Relaxed structures: P63/mmc Mg(0001) on R-3m RbLuO2(0001)

13 cells of Mg(0001) on 12 of RbLuO2(0001), with [2-750] along [01-10]; the film is strained by +2.9% and +2.9% in the plane and −1.4% along its normal. The learned potential PET-MAD placed the film on the substrate, for up to three pairs of terminations. DFT then relaxed up to 6 Å on each side of the interface, with the rest of the substrate held and the rest of the film rigid, and the same atoms of each slab alone.

The interface (Lu36Mg65O72Rb36), relaxed in r2SCAN+rVV10:
209
Lattice="-10.0993 5.8308 0 -10.0993 -5.8308 0 0 0 46.08" pbc="T T F"
Rb -8.508 -2.971 6.501
Rb -16.924 -0.055 6.501
Rb -10.191 -0.055 6.501
Rb -3.459 -0.056 6.501
Rb -11.875 2.86 6.501
Rb -5.142 2.86 6.501
O -6.786 -3.917 8.38
O -15.203 -1.001 8.38
O -8.47 -1.001 8.38
O -1.737 -1.001 8.38
O -10.153 1.914 8.38
O -3.42 1.914 8.38
O -10.064 -3.865 8.461
O -18.48 -0.95 8.461
O -11.747 -0.95 8.461
O -5.014 -0.95 8.461
O -13.43 1.966 8.461
O -6.697 1.966 8.461
Lu -11.774 -4.853 9.46
Lu -13.457 -1.937 9.46
Lu -6.725 -1.937 9.46
Lu -15.141 0.978 9.46
Lu -8.408 0.978 9.46
Lu -10.091 3.894 9.46
Lu -8.432 -4.866 9.565
Lu -10.115 -1.951 9.565
Lu -3.382 -1.951 9.565
Lu -11.798 0.964 9.565
Lu -5.065 0.965 9.565
Lu -6.748 3.88 9.565
O -15.134 -2.906 10.689
O -11.809 -2.93 10.653
O -8.401 -2.906 10.689
O -5.076 -2.93 10.653
O -16.817 0.009 10.689
O -13.492 -0.015 10.653
O -10.084 0.009 10.689
O -6.759 -0.015 10.653
O -3.351 0.01 10.689
O -0.026 -0.015 10.653
O -11.767 2.925 10.689
O -8.442 2.901 10.653
Rb -10.099 -3.887 12.739
Rb -6.733 -3.887 12.739
Rb -15.149 -0.972 12.739
Rb -11.783 -0.972 12.739
Rb -8.416 -0.972 12.739
Rb -5.05 -0.972 12.739
Rb -1.683 -0.972 12.739
Rb -13.466 1.944 12.739
Rb -10.099 1.944 12.739
Rb -6.733 1.944 12.739
Rb -3.366 1.944 12.739
Rb -8.416 4.859 12.739
O -8.416 -4.859 14.85
O -13.466 -1.944 14.85
O -10.099 -1.944 14.85
O -6.733 -1.944 14.85
O -3.366 -1.944 14.85
O -15.149 0.972 14.85
O -11.783 0.972 14.85
O -8.416 0.972 14.85
O -5.05 0.972 14.85
O -1.683 0.972 14.85
O -10.099 3.887 14.85
O -6.733 3.887 14.85
Lu -11.783 -2.915 15.961
Lu -8.416 -2.915 15.961
Lu -5.05 -2.915 15.961
Lu -16.832 0 15.961
Lu -13.466 0 15.961
Lu -10.099 0 15.961
Lu -6.733 0 15.961
Lu -3.366 0 15.961
Lu 0 0 15.961
Lu -11.783 2.915 15.961
Lu -8.416 2.915 15.961
Lu -5.05 2.915 15.961
O -10.099 -3.887 17.072
O -6.733 -3.887 17.072
O -15.149 -0.972 17.072
O -11.783 -0.972 17.072
O -8.416 -0.972 17.072
O -5.05 -0.972 17.072
O -1.683 -0.972 17.072
O -13.466 1.944 17.072
O -10.099 1.944 17.072
O -6.733 1.944 17.072
O -3.366 1.944 17.072
O -8.416 4.859 17.072
Rb -8.416 -4.859 19.183
Rb -13.466 -1.944 19.183
Rb -10.099 -1.944 19.183
Rb -6.733 -1.944 19.183
Rb -3.366 -1.944 19.183
Rb -15.149 0.972 19.183
Rb -11.783 0.972 19.183
Rb -8.416 0.972 19.183
Rb -5.05 0.972 19.183
Rb -1.683 0.972 19.183
Rb -10.099 3.887 19.183
Rb -6.733 3.887 19.183
O -10.074 -5.818 21.299
O -11.757 -2.902 21.299
O -8.439 -2.93 21.254
O -16.854 -0.014 21.253
O -13.441 0.014 21.3
O -10.122 -0.014 21.253
O -6.707 0.014 21.298
O -3.389 -0.014 21.253
O -15.123 2.928 21.299
O -11.806 2.901 21.254
O -8.391 2.929 21.299
O -5.072 2.901 21.254
Lu -13.458 -3.884 22.344
Lu -15.142 -0.968 22.346
Lu -8.409 -0.968 22.344
Lu -1.676 -0.969 22.345
Lu -16.825 1.946 22.345
Lu -10.092 1.947 22.345
Lu -10.114 -3.897 22.464
Lu -11.797 -0.981 22.462
Lu -5.064 -0.981 22.461
Lu -13.481 1.934 22.465
Lu -6.747 1.935 22.465
Lu -8.431 4.849 22.46
O -13.508 -1.97 23.422
O -6.776 -1.969 23.421
O -15.195 0.944 23.426
O -8.461 0.945 23.424
O -1.728 0.945 23.424
O -10.142 3.861 23.423
O -8.366 -4.831 23.509
O -16.782 -1.916 23.51
O -10.048 -1.915 23.51
O -3.316 -1.915 23.51
O -11.732 1 23.51
O -4.999 1 23.51
Rb -15.04 -2.857 25.4
Rb -8.31 -2.856 25.398
Rb -16.761 0.04 25.399
Rb -10.015 0.049 25.398
Rb -3.28 0.047 25.399
Rb -11.687 2.971 25.4
Mg -10.209 -5.226 29.259
Mg -10.985 -2.087 29.284
Mg -14.095 -1.18 29.298
Mg -5.549 -0.736 29.272
Mg -17.2 -0.291 29.347
Mg -8.654 0.157 29.321
Mg -11.76 1.055 29.321
Mg -3.219 1.511 29.331
Mg -14.871 1.957 29.264
Mg -6.326 2.402 29.311
Mg -9.432 3.297 29.277
Mg -12.539 4.199 29.341
Mg -7.876 -2.983 29.351
Mg -9.7 -3.431 31.887
Mg -12.802 -2.522 31.889
Mg -4.262 -2.082 31.885
Mg -15.905 -1.637 31.898
Mg -7.36 -1.179 31.895
Mg -10.471 -0.292 31.893
Mg -1.921 0.165 31.893
Mg -13.583 0.616 31.884
Mg -5.035 1.054 31.891
Mg -16.679 1.507 31.899
Mg -8.144 1.96 31.888
Mg -11.243 2.851 31.895
Mg -8.925 5.096 31.885
Mg -10.209 -5.217 34.45
Mg -7.879 -2.974 34.45
Mg -10.986 -2.077 34.45
Mg -14.094 -1.18 34.45
Mg -5.548 -0.732 34.45
Mg -17.201 -0.283 34.45
Mg -8.656 0.165 34.45
Mg -11.763 1.062 34.45
Mg -3.217 1.511 34.45
Mg -14.871 1.959 34.45
Mg -6.325 2.408 34.45
Mg -9.432 3.305 34.45
Mg -12.54 4.202 34.45
Mg -9.69 -3.428 37.03
Mg -12.798 -2.531 37.03
Mg -4.252 -2.083 37.03
Mg -15.905 -1.634 37.03
Mg -7.36 -1.186 37.03
Mg -10.467 -0.289 37.03
Mg -1.922 0.16 37.03
Mg -13.575 0.609 37.03
Mg -5.029 1.057 37.03
Mg -16.682 1.505 37.03
Mg -8.137 1.954 37.03
Mg -11.244 2.851 37.03
Mg -8.914 5.094 37.03
Mg -10.208 -5.218 39.61
Mg -7.877 -2.976 39.61
Mg -10.985 -2.079 39.61
Mg -14.092 -1.182 39.61
Mg -5.547 -0.733 39.61
Mg -17.2 -0.285 39.61
Mg -8.654 0.164 39.61
Mg -11.762 1.061 39.61
Mg -3.216 1.51 39.61
Mg -14.869 1.958 39.61
Mg -6.324 2.407 39.61
Mg -9.431 3.304 39.61
Mg -12.539 4.201 39.61

The strained slab of P63/mmc Mg(0001) alone (Mg65), relaxed in r2SCAN+rVV10:
65
Lattice="-10.0993 5.8308 0 -10.0993 -5.8308 0 0 0 24" pbc="T T F"
Mg -10.215 -5.23 6.858
Mg -7.887 -2.988 6.858
Mg -10.993 -2.091 6.858
Mg -14.1 -1.192 6.861
Mg -5.554 -0.744 6.859
Mg -17.205 -0.294 6.855
Mg -8.663 0.152 6.859
Mg -11.768 1.051 6.86
Mg -3.224 1.498 6.861
Mg -14.877 1.948 6.857
Mg -6.331 2.397 6.861
Mg -9.437 3.295 6.858
Mg -12.546 4.192 6.861
Mg -9.697 -3.434 9.432
Mg -12.808 -2.539 9.43
Mg -4.257 -2.09 9.433
Mg -15.914 -1.64 9.433
Mg -7.367 -1.193 9.431
Mg -10.478 -0.298 9.431
Mg -1.926 0.153 9.431
Mg -13.582 0.604 9.432
Mg -5.037 1.05 9.433
Mg -16.687 1.501 9.431
Mg -8.146 1.946 9.431
Mg -11.246 2.846 9.432
Mg -8.914 5.089 9.43
Mg -10.216 -5.228 11.985
Mg -7.886 -2.985 11.985
Mg -10.993 -2.088 11.985
Mg -14.101 -1.191 11.985
Mg -5.555 -0.743 11.985
Mg -17.208 -0.294 11.985
Mg -8.663 0.154 11.985
Mg -11.77 1.051 11.985
Mg -3.224 1.5 11.985
Mg -14.878 1.948 11.985
Mg -6.332 2.397 11.985
Mg -9.439 3.294 11.985
Mg -12.547 4.191 11.985
Mg -9.697 -3.439 14.565
Mg -12.805 -2.542 14.565
Mg -4.259 -2.094 14.565
Mg -15.912 -1.645 14.565
Mg -7.367 -1.196 14.565
Mg -10.474 -0.299 14.565
Mg -1.929 0.149 14.565
Mg -13.582 0.598 14.565
Mg -5.036 1.046 14.565
Mg -16.689 1.495 14.565
Mg -8.144 1.943 14.565
Mg -11.251 2.84 14.565
Mg -8.921 5.083 14.565
Mg -10.215 -5.229 17.145
Mg -7.884 -2.987 17.145
Mg -10.992 -2.09 17.145
Mg -14.099 -1.193 17.145
Mg -5.554 -0.744 17.145
Mg -17.207 -0.295 17.145
Mg -8.661 0.153 17.145
Mg -11.769 1.05 17.145
Mg -3.223 1.499 17.145
Mg -14.876 1.947 17.145
Mg -6.331 2.396 17.145
Mg -9.438 3.293 17.145
Mg -12.546 4.19 17.145
